Relaxed structures: CaNi3ZnAl

A uniaxial stress strained CaNi3ZnAl along [100]. Positive strain is tensile. Indices refer to the conventional cell of the ordered crystal (P2/m). The atoms and the rest of the lattice relaxed, so that the only stress is the imposed one.

CaNi3ZnAl (P2/m), relaxed in AM05 (VASP):
{"group": "P2/m", "cell": {"a": 4.936, "b": 3.947, "c": 5.078, "beta": 117.84}, "sites": [["Al", "1f", 0, 0.5, 0.5], ["Ca", "1a", 0, 0, 0], ["Ni", "1h", 0.5, 0.5, 0.5], ["Ni", "2m", 0.3281, 0, 0.6517], ["Zn", "1e", 0.5, 0.5, 0]]}

CaNi3ZnAl (P2/m), relaxed in BEEF-vdW (VASP):
{"group": "P2/m", "cell": {"a": 5.018, "b": 4.029, "c": 5.203, "beta": 118.08}, "sites": [["Al", "1f", 0, 0.5, 0.5], ["Ca", "1a", 0, 0, 0], ["Ni", "1h", 0.5, 0.5, 0.5], ["Ni", "2m", 0.3204, 0, 0.6483], ["Zn", "1e", 0.5, 0.5, 0]]}

CaNi3ZnAl (P2/m), relaxed in r2SCAN+rVV10 (our DFT code):
{"group": "P2/m", "cell": {"a": 4.94, "b": 3.943, "c": 5.086, "beta": 117.93}, "sites": [["Al", "1f", 0, 0.5, 0.5], ["Ca", "1a", 0, 0, 0], ["Ni", "1h", 0.5, 0.5, 0.5], ["Ni", "2m", 0.3269, 0, 0.6508], ["Zn", "1e", 0.5, 0.5, 0]]}

CaNi3ZnAl (P2/m), relaxed in HISS (our DFT code):
{"group": "P2/m", "cell": {"a": 4.954, "b": 3.96, "c": 5.15, "beta": 118.32}, "sites": [["Al", "1f", 0, 0.5, 0.5], ["Ca", "1a", 0, 0, 0], ["Ni", "1h", 0.5, 0.5, 0.5], ["Ni", "2m", 0.3153, 0, 0.6566], ["Zn", "1e", 0.5, 0.5, 0]]}

CaNi3ZnAl (P2/m), relaxed in LDA (SIESTA):
{"group": "P2/m", "cell": {"a": 4.861, "b": 3.901, "c": 4.991, "beta": 117.83}, "sites": [["Al", "1f", 0, 0.5, 0.5], ["Ca", "1a", 0, 0, 0], ["Ni", "1h", 0.5, 0.5, 0.5], ["Ni", "2m", 0.3292, 0, 0.6545], ["Zn", "1e", 0.5, 0.5, 0]]}

CaNi3ZnAl (P2/m), -0.5% uniaxial strain along [100], relaxed in r2SCAN (our DFT code):
{"group": "P2/m", "cell": {"a": 4.932, "b": 3.958, "c": 5.109, "beta": 117.75}, "sites": [["Al", "1f", 0, 0.5, 0.5], ["Ca", "1a", 0, 0, 0], ["Ni", "1h", 0.5, 0.5, 0.5], ["Ni", "2m", 0.3257, 0, 0.6493], ["Zn", "1e", 0.5, 0.5, 0]]}

CaNi3ZnAl (P2/m), -0.5% uniaxial strain along [100], relaxed in PBEsol (our DFT code):
{"group": "P2/m", "cell": {"a": 4.906, "b": 3.949, "c": 5.068, "beta": 117.62}, "sites": [["Al", "1f", 0, 0.5, 0.5], ["Ca", "1a", 0, 0, 0], ["Ni", "1h", 0.5, 0.5, 0.5], ["Ni", "2m", 0.3283, 0, 0.6516], ["Zn", "1e", 0.5, 0.5, 0]]}

CaNi3ZnAl (P2/m), -0.5% uniaxial strain along [100], relaxed in BEEF-vdW (VASP):
{"group": "P2/m", "cell": {"a": 4.993, "b": 4.036, "c": 5.201, "beta": 117.9}, "sites": [["Al", "1f", 0, 0.5, 0.5], ["Ca", "1a", 0, 0, 0], ["Ni", "1h", 0.5, 0.5, 0.5], ["Ni", "2m", 0.3205, 0, 0.648], ["Zn", "1e", 0.5, 0.5, 0]]}

CaNi3ZnAl (P2/m), -0.5% uniaxial strain along [100], relaxed in r2SCAN+rVV10 (our DFT code):
{"group": "P2/m", "cell": {"a": 4.915, "b": 3.95, "c": 5.083, "beta": 117.74}, "sites": [["Al", "1f", 0, 0.5, 0.5], ["Ca", "1a", 0, 0, 0], ["Ni", "1h", 0.5, 0.5, 0.5], ["Ni", "2m", 0.3269, 0, 0.6505], ["Zn", "1e", 0.5, 0.5, 0]]}

CaNi3ZnAl (P2/m), -0.5% uniaxial strain along [100], relaxed in HSE06 (our DFT code):
{"group": "P2/m", "cell": {"a": 4.943, "b": 3.975, "c": 5.154, "beta": 117.77}, "sites": [["Al", "1f", 0, 0.5, 0.5], ["Ca", "1a", 0, 0, 0], ["Ni", "1h", 0.5, 0.5, 0.5], ["Ni", "2m", 0.318, 0, 0.6509], ["Zn", "1e", 0.5, 0.5, 0]]}

CaNi3ZnAl (P2/m), -0.5% uniaxial strain along [100], relaxed in HISS (our DFT code):
{"group": "P2/m", "cell": {"a": 4.929, "b": 3.967, "c": 5.147, "beta": 118.12}, "sites": [["Al", "1f", 0, 0.5, 0.5], ["Ca", "1a", 0, 0, 0], ["Ni", "1h", 0.5, 0.5, 0.5], ["Ni", "2m", 0.3156, 0, 0.6563], ["Zn", "1e", 0.5, 0.5, 0]]}

CaNi3ZnAl (P2/m), -1% uniaxial strain along [100], relaxed in r2SCAN (our DFT code):
{"group": "P2/m", "cell": {"a": 4.908, "b": 3.965, "c": 5.106, "beta": 117.56}, "sites": [["Al", "1f", 0, 0.5, 0.5], ["Ca", "1a", 0, 0, 0], ["Ni", "1h", 0.5, 0.5, 0.5], ["Ni", "2m", 0.3256, 0, 0.649], ["Zn", "1e", 0.5, 0.5, 0]]}

CaNi3ZnAl (P2/m), -1% uniaxial strain along [100], relaxed in PBEsol (our DFT code):
{"group": "P2/m", "cell": {"a": 4.881, "b": 3.956, "c": 5.065, "beta": 117.43}, "sites": [["Al", "1f", 0, 0.5, 0.5], ["Ca", "1a", 0, 0, 0], ["Ni", "1h", 0.5, 0.5, 0.5], ["Ni", "2m", 0.3282, 0, 0.6513], ["Zn", "1e", 0.5, 0.5, 0]]}

CaNi3ZnAl (P2/m), -1% uniaxial strain along [100], relaxed in BEEF-vdW (VASP):
{"group": "P2/m", "cell": {"a": 4.968, "b": 4.043, "c": 5.198, "beta": 117.71}, "sites": [["Al", "1f", 0, 0.5, 0.5], ["Ca", "1a", 0, 0, 0], ["Ni", "1h", 0.5, 0.5, 0.5], ["Ni", "2m", 0.3205, 0, 0.6477], ["Zn", "1e", 0.5, 0.5, 0]]}

CaNi3ZnAl (P2/m), -1% uniaxial strain along [100], relaxed in r2SCAN+rVV10 (our DFT code):
{"group": "P2/m", "cell": {"a": 4.89, "b": 3.956, "c": 5.08, "beta": 117.55}, "sites": [["Al", "1f", 0, 0.5, 0.5], ["Ca", "1a", 0, 0, 0], ["Ni", "1h", 0.5, 0.5, 0.5], ["Ni", "2m", 0.3269, 0, 0.6502], ["Zn", "1e", 0.5, 0.5, 0]]}

CaNi3ZnAl (P2/m), -1% uniaxial strain along [100], relaxed in HSE06 (our DFT code):
{"group": "P2/m", "cell": {"a": 4.918, "b": 3.981, "c": 5.152, "beta": 117.57}, "sites": [["Al", "1f", 0, 0.5, 0.5], ["Ca", "1a", 0, 0, 0], ["Ni", "1h", 0.5, 0.5, 0.5], ["Ni", "2m", 0.3182, 0, 0.6506], ["Zn", "1e", 0.5, 0.5, 0]]}

CaNi3ZnAl (P2/m), -1% uniaxial strain along [100], relaxed in HISS (our DFT code):
{"group": "P2/m", "cell": {"a": 4.904, "b": 3.973, "c": 5.144, "beta": 117.92}, "sites": [["Al", "1f", 0, 0.5, 0.5], ["Ca", "1a", 0, 0, 0], ["Ni", "1h", 0.5, 0.5, 0.5], ["Ni", "2m", 0.3159, 0, 0.656], ["Zn", "1e", 0.5, 0.5, 0]]}

CaNi3ZnAl (P2/m), -1.5% uniaxial strain along [100], relaxed in r2SCAN (our DFT code):
{"group": "P2/m", "cell": {"a": 4.883, "b": 3.972, "c": 5.103, "beta": 117.37}, "sites": [["Al", "1f", 0, 0.5, 0.5], ["Ca", "1a", 0, 0, 0], ["Ni", "1h", 0.5, 0.5, 0.5], ["Ni", "2m", 0.3256, 0, 0.6486], ["Zn", "1e", 0.5, 0.5, 0]]}

CaNi3ZnAl (P2/m), -1.5% uniaxial strain along [100], relaxed in PBEsol (our DFT code):
{"group": "P2/m", "cell": {"a": 4.857, "b": 3.963, "c": 5.062, "beta": 117.24}, "sites": [["Al", "1f", 0, 0.5, 0.5], ["Ca", "1a", 0, 0, 0], ["Ni", "1h", 0.5, 0.5, 0.5], ["Ni", "2m", 0.3282, 0, 0.6511], ["Zn", "1e", 0.5, 0.5, 0]]}

CaNi3ZnAl (P2/m), -1.5% uniaxial strain along [100], relaxed in AM05 (VASP):
{"group": "P2/m", "cell": {"a": 4.862, "b": 3.967, "c": 5.069, "beta": 117.27}, "sites": [["Al", "1f", 0, 0.5, 0.5], ["Ca", "1a", 0, 0, 0], ["Ni", "1h", 0.5, 0.5, 0.5], ["Ni", "2m", 0.328, 0, 0.6507], ["Zn", "1e", 0.5, 0.5, 0]]}

CaNi3ZnAl (P2/m), -1.5% uniaxial strain along [100], relaxed in BEEF-vdW (VASP):
{"group": "P2/m", "cell": {"a": 4.943, "b": 4.049, "c": 5.195, "beta": 117.52}, "sites": [["Al", "1f", 0, 0.5, 0.5], ["Ca", "1a", 0, 0, 0], ["Ni", "1h", 0.5, 0.5, 0.5], ["Ni", "2m", 0.3206, 0, 0.6474], ["Zn", "1e", 0.5, 0.5, 0]]}

CaNi3ZnAl (P2/m), -1.5% uniaxial strain along [100], relaxed in r2SCAN+rVV10 (our DFT code):
{"group": "P2/m", "cell": {"a": 4.865, "b": 3.963, "c": 5.077, "beta": 117.36}, "sites": [["Al", "1f", 0, 0.5, 0.5], ["Ca", "1a", 0, 0, 0], ["Ni", "1h", 0.5, 0.5, 0.5], ["Ni", "2m", 0.3268, 0, 0.6499], ["Zn", "1e", 0.5, 0.5, 0]]}

CaNi3ZnAl (P2/m), -1.5% uniaxial strain along [100], relaxed in HSE06 (our DFT code):
{"group": "P2/m", "cell": {"a": 4.893, "b": 3.987, "c": 5.15, "beta": 117.37}, "sites": [["Al", "1f", 0, 0.5, 0.5], ["Ca", "1a", 0, 0, 0], ["Ni", "1h", 0.5, 0.5, 0.5], ["Ni", "2m", 0.3183, 0, 0.6503], ["Zn", "1e", 0.5, 0.5, 0]]}

CaNi3ZnAl (P2/m), -1.5% uniaxial strain along [100], relaxed in HISS (our DFT code):
{"group": "P2/m", "cell": {"a": 4.88, "b": 3.98, "c": 5.143, "beta": 117.72}, "sites": [["Al", "1f", 0, 0.5, 0.5], ["Ca", "1a", 0, 0, 0], ["Ni", "1h", 0.5, 0.5, 0.5], ["Ni", "2m", 0.3162, 0, 0.6557], ["Zn", "1e", 0.5, 0.5, 0]]}

CaNi3ZnAl (P2/m), -1.5% uniaxial strain along [100], relaxed in LDA (SIESTA):
{"group": "P2/m", "cell": {"a": 4.788, "b": 3.919, "c": 4.986, "beta": 117.26}, "sites": [["Al", "1f", 0, 0.5, 0.5], ["Ca", "1a", 0, 0, 0], ["Ni", "1h", 0.5, 0.5, 0.5], ["Ni", "2m", 0.3297, 0, 0.6547], ["Zn", "1e", 0.5, 0.5, 0]]}

CaNi3ZnAl (P2/m), -1.5% uniaxial strain along [100], other dimensions held, relaxed in r2SCAN (our DFT code):
{"group": "P2/m", "cell": {"a": 4.883, "b": 3.952, "c": 5.095, "beta": 117.59}, "sites": [["Al", "1f", 0, 0.5, 0.5], ["Ca", "1a", 0, 0, 0], ["Ni", "1h", 0.5, 0.5, 0.5], ["Ni", "2m", 0.3261, 0, 0.6501], ["Zn", "1e", 0.5, 0.5, 0]]}

CaNi3ZnAl (P2/m), -1.5% uniaxial strain along [100], other dimensions held, relaxed in PBEsol (our DFT code):
{"group": "P2/m", "cell": {"a": 4.857, "b": 3.943, "c": 5.054, "beta": 117.46}, "sites": [["Al", "1f", 0, 0.5, 0.5], ["Ca", "1a", 0, 0, 0], ["Ni", "1h", 0.5, 0.5, 0.5], ["Ni", "2m", 0.3285, 0, 0.6521], ["Zn", "1e", 0.5, 0.5, 0]]}

CaNi3ZnAl (P2/m), -1.5% uniaxial strain along [100], other dimensions held, relaxed in BEEF-vdW (VASP):
{"group": "P2/m", "cell": {"a": 4.943, "b": 4.029, "c": 5.186, "beta": 117.74}, "sites": [["Al", "1f", 0, 0.5, 0.5], ["Ca", "1a", 0, 0, 0], ["Ni", "1h", 0.5, 0.5, 0.5], ["Ni", "2m", 0.3212, 0, 0.6488], ["Zn", "1e", 0.5, 0.5, 0]]}

CaNi3ZnAl (P2/m), -1.5% uniaxial strain along [100], other dimensions held, relaxed in r2SCAN+rVV10 (our DFT code):
{"group": "P2/m", "cell": {"a": 4.865, "b": 3.943, "c": 5.069, "beta": 117.57}, "sites": [["Al", "1f", 0, 0.5, 0.5], ["Ca", "1a", 0, 0, 0], ["Ni", "1h", 0.5, 0.5, 0.5], ["Ni", "2m", 0.3273, 0, 0.6512], ["Zn", "1e", 0.5, 0.5, 0]]}

CaNi3ZnAl (P2/m), -1.5% uniaxial strain along [100], other dimensions held, relaxed in HSE06 (our DFT code):
{"group": "P2/m", "cell": {"a": 4.893, "b": 3.969, "c": 5.141, "beta": 117.66}, "sites": [["Al", "1f", 0, 0.5, 0.5], ["Ca", "1a", 0, 0, 0], ["Ni", "1h", 0.5, 0.5, 0.5], ["Ni", "2m", 0.3189, 0, 0.6516], ["Zn", "1e", 0.5, 0.5, 0]]}

CaNi3ZnAl (P2/m), -1.5% uniaxial strain along [100], other dimensions held, relaxed in HISS (our DFT code):
{"group": "P2/m", "cell": {"a": 4.88, "b": 3.96, "c": 5.134, "beta": 117.99}, "sites": [["Al", "1f", 0, 0.5, 0.5], ["Ca", "1a", 0, 0, 0], ["Ni", "1h", 0.5, 0.5, 0.5], ["Ni", "2m", 0.3168, 0, 0.6567], ["Zn", "1e", 0.5, 0.5, 0]]}
